Relaxed surfaces of Cu2TaCsTe2S2 (Ama2)

Miller indices refer to the conventional cell with roughly a = 7.8 Å, b = 19.9 Å, c = 5.7 Å. A slab's termination, or an adsorbate's site, needn't be the most stable one. Unless it was free, the lattice is the bulk crystal's, which may come from another functional.

A (010) slab (4 Cs, 8 Cu, 8 S, 4 Ta and 8 Te atoms), relaxed in r2SCAN+rVV10:
32
Lattice="5.7848 0 0 0 8.0093 0 0 0 33.7136" pbc="T T F"
S 1.428 6.007 8.196
Cs 1.376 2.002 8.422
Ta 0.019 6.007 9.947
Te 4.264 0.128 9.964
Te 4.264 3.877 9.964
Cu 2.807 6.007 10.058
S 1.316 6.007 11.878
Cu 0.088 4.008 12.012
Cu 0.088 8.006 12.012
S 1.325 2.002 12.139
Cu 2.819 2.002 13.954
Ta 0.016 2.002 14.053
Te 4.269 4.133 14.073
Te 4.269 7.881 14.073
S 1.423 2.002 15.821
Cs 1.364 6.007 15.804
Cs 4.256 2.002 17.909
S 4.315 6.007 17.893
Te 1.377 0.129 19.641
Te 1.377 3.876 19.641
Ta 2.909 6.007 19.66
Cu 5.711 6.007 19.759
S 4.217 6.007 21.574
Cu 2.98 0.004 21.701
Cu 2.98 4.001 21.701
S 4.208 2.002 21.836
Cu 5.699 2.002 23.656
Te 1.371 4.133 23.75
Te 1.371 7.881 23.75
Ta 2.911 2.002 23.767
Cs 4.268 6.007 25.291
S 4.321 2.002 25.517

A (120) slab (8 Cs, 16 Cu, 16 S, 8 Ta and 16 Te atoms), relaxed in r2SCAN+rVV10 with the first 18 atoms held:
64
Lattice="11.5697 0 0 -2.8924 12.5797 0 0 0 28.7323" pbc="T T F"
Te 4.267 1.044 12.691
Te 10.052 1.044 12.691
S 1.32 3.918 12.745
S 7.105 3.918 12.745
Te -1.518 6.772 13.155
Te 4.267 6.772 13.155
Cs 1.369 9.317 13.48
Cs 7.153 9.317 13.48
Cu 0.086 5.099 14.366
Cu 5.871 5.099 14.366
Cs 1.369 0.881 15.252
Cs 7.153 0.881 15.252
Te 4.267 3.427 15.578
Te 10.052 3.427 15.578
S 1.32 6.281 15.988
S 7.105 6.281 15.988
Te -1.518 9.155 16.041
Te 4.267 9.155 16.041
Cu -0.02 0.585 8.52
Te 7.168 11.266 9.046
Te 1.395 11.096 9.177
Cs -1.468 8.475 9.374
Cs 4.258 8.478 9.392
Te 4.321 4.106 9.8
Te 10.088 4.08 9.804
S 7.122 1.316 9.897
S 1.432 1.36 9.977
S 1.439 6.822 10.475
S 7.231 6.852 10.489
Ta 2.907 12.359 10.923
Cu 5.72 12.452 10.903
Cu -0.041 12.314 10.957
Ta 8.702 12.363 10.994
Cu 0.043 2.601 11.334
Cu 5.848 2.593 11.312
Ta 0.027 5.404 11.516
Ta 5.818 5.412 11.518
Cu 2.845 5.3 11.561
Cu 8.627 5.307 11.568
S -1.526 10.886 12.043
S 4.32 10.925 11.994
S 1.426 11.854 16.746
S 7.153 11.891 16.681
Ta 0.029 4.795 17.214
Ta 5.815 4.786 17.216
Cu 2.845 4.902 17.162
Cu 8.626 4.889 17.174
Cu 0.062 7.607 17.421
Cu 5.83 7.596 17.398
Ta 5.811 10.417 17.734
Cu 2.828 10.325 17.833
Ta 0.014 10.419 17.812
Cu 8.637 10.465 17.773
S 7.222 3.348 18.247
S 1.448 3.375 18.252
S 7.218 8.841 18.753
S 1.337 8.881 18.838
Te 4.313 6.115 18.929
Te 10.096 6.096 18.932
Cs 4.251 1.71 19.342
Cs 10.109 1.736 19.356
Te -1.502 11.68 19.557
Te 4.28 11.518 19.683
Cu 5.775 9.626 20.213

A (120) slab (8 Cs, 16 Cu, 16 S, 8 Ta and 16 Te atoms), relaxed in r2SCAN+rVV10 with the first 18 atoms held:
64
Lattice="5.7848 0 0 0 25.1594 0 0 0 28.7323" pbc="T T F"
Te 4.267 1.044 12.691
S 1.32 3.918 12.745
Te 1.375 13.623 12.691
S 4.213 16.498 12.745
Te 4.267 6.772 13.155
Te 1.375 19.351 13.155
Cs 1.369 9.317 13.48
Cs 4.261 21.897 13.48
Cu 0.086 5.099 14.366
Cu 2.979 17.679 14.366
Cs 1.369 0.881 15.252
Cs 4.261 13.461 15.252
Te 4.267 3.427 15.578
Te 1.375 16.007 15.578
S 1.32 6.281 15.988
Te 4.267 9.155 16.041
S 4.213 18.86 15.988
Te 1.375 21.735 16.041
Te 4.29 23.748 9.134
Te 1.392 11.108 9.199
Cs 1.396 21.002 9.331
Cs 4.301 8.668 9.356
Te 4.318 4.13 9.702
S 1.356 1.376 9.825
Te 1.43 16.673 9.812
S 4.253 13.855 9.933
S 1.431 6.809 10.472
S 4.341 19.419 10.481
Ta 0.011 24.973 10.867
Cu 2.831 25.015 10.877
Ta 2.906 12.342 10.957
Cu 5.713 12.361 10.957
Cu 2.783 2.64 11.219
Cu 0.029 2.621 11.271
Cu 2.966 15.159 11.316
Cu 2.855 5.3 11.54
Ta 0.016 5.422 11.518
Ta 2.928 17.984 11.513
Cu 5.739 17.875 11.561
S 1.371 23.564 11.994
S 4.266 10.896 12.076
S 1.374 11.883 16.657
S 4.263 24.374 16.738
Ta 0.036 4.795 17.22
Cu 2.847 4.903 17.171
Ta 2.909 17.356 17.215
Cu 5.747 17.478 17.192
Cu 0.074 7.619 17.416
Cu 5.676 20.138 17.514
Cu 2.922 20.157 17.461
Ta 0.013 10.436 17.775
Cu 2.82 10.417 17.775
Cu 5.724 22.923 17.855
Ta 2.903 22.965 17.865
S 1.449 3.359 18.251
S 4.323 15.969 18.26
S 1.361 8.923 18.8
Te 4.323 6.106 18.92
S 4.248 21.402 18.907
Te 1.425 18.648 19.03
Cs 4.288 1.777 19.401
Cs 1.409 14.11 19.377
Te 4.284 11.67 19.533
Te 1.398 24.19 19.598

A (120) slab (4 Cs, 8 Cu, 8 S, 4 Ta and 8 Te atoms), relaxed in r2SCAN+rVV10 with the first 12 atoms held:
32
Lattice="5.7848 0 0 -2.8924 12.5797 0 0 0 27.8464" pbc="T T F"
Ta 0.016 5.396 11.525
Cu 2.817 5.314 11.592
S -1.468 10.922 12.155
Te 4.267 1.044 12.691
S 1.32 3.918 12.745
Te -1.518 6.772 13.155
Cs 1.369 9.317 13.48
Cu 0.086 5.099 14.366
Cs 1.369 0.881 15.252
Te 4.267 3.427 15.578
S 1.32 6.281 15.988
Te -1.518 9.155 16.041
Cu -0.056 0.543 8.568
Te 1.413 11.17 9.107
Cs -1.51 8.425 9.488
Te 4.289 4.071 9.804
S 1.426 1.34 9.982
S 1.424 6.834 10.479
Cu -0.027 12.34 10.96
Ta 2.943 12.337 11.046
Cu 0.04 2.592 11.329
S 1.385 11.896 16.555
Ta 0.029 4.806 17.224
Cu 2.849 4.912 17.175
Cu 0.092 7.639 17.424
Ta 0.026 10.482 17.725
Cu 2.824 10.463 17.73
S 1.447 3.402 18.268
S 1.367 8.986 18.779
Te 4.322 6.137 18.915
Cs 4.3 1.686 19.377
Te -1.491 11.754 19.44

A (031) slab (6 Cs, 12 Cu, 12 S, 6 Ta and 12 Te atoms), relaxed in r2SCAN+rVV10 with the first 23 atoms held:
48
Lattice="8.0093 0 0 0 13.0152 0 0 0 31.105" pbc="T T F"
Te 0.131 6.222 12.502
Te 3.874 6.222 12.502
Cs 2.002 2.99 13.482
S 6.007 2.963 13.533
Ta 6.007 5.217 13.66
Cu 2.002 10.165 14.082
S 2.002 12.488 14.292
Cs 6.007 12.535 14.26
Cu 0 6.689 15.071
Cu 4.005 6.689 15.071
Te 4.135 9.294 15.25
Te 7.879 9.294 15.25
Cu 6.007 3.429 15.819
S 6.007 5.776 15.91
S 2.002 5.957 16.072
Ta 2.002 8.255 16.377
Te 0.131 2.366 16.813
Te 3.874 2.366 16.813
Cs 2.002 12.148 17.794
S 6.007 12.121 17.844
Ta 6.007 1.36 17.972
Cu 2.002 6.308 18.394
S 2.002 8.631 18.603
Te 0.062 10.161 8.169
Te 3.942 10.161 8.169
S 6.007 6.79 9.211
Cs 2.002 7.193 9.237
Ta 6.007 9.084 9.321
Cs 6.007 3.376 9.974
Cu 4.019 10.59 10.725
Cu 7.995 10.59 10.725
Te 4.106 0.21 10.98
Te 7.908 0.21 10.98
Cu 6.007 7.285 11.479
S 6.007 9.638 11.595
S 2.002 9.849 11.746
Ta 2.002 12.145 12.049
Cs 6.007 8.498 18.435
Cu 4.017 2.849 19.355
Cu 7.997 2.849 19.355
Te 4.13 5.426 19.625
Te 7.884 5.426 19.625
Cu 6.007 12.767 19.954
S 2.002 2.007 20.25
S 6.007 1.94 20.263
Ta 2.002 4.364 20.708
Cu 2.002 2.446 22.398
S 2.002 4.528 22.983
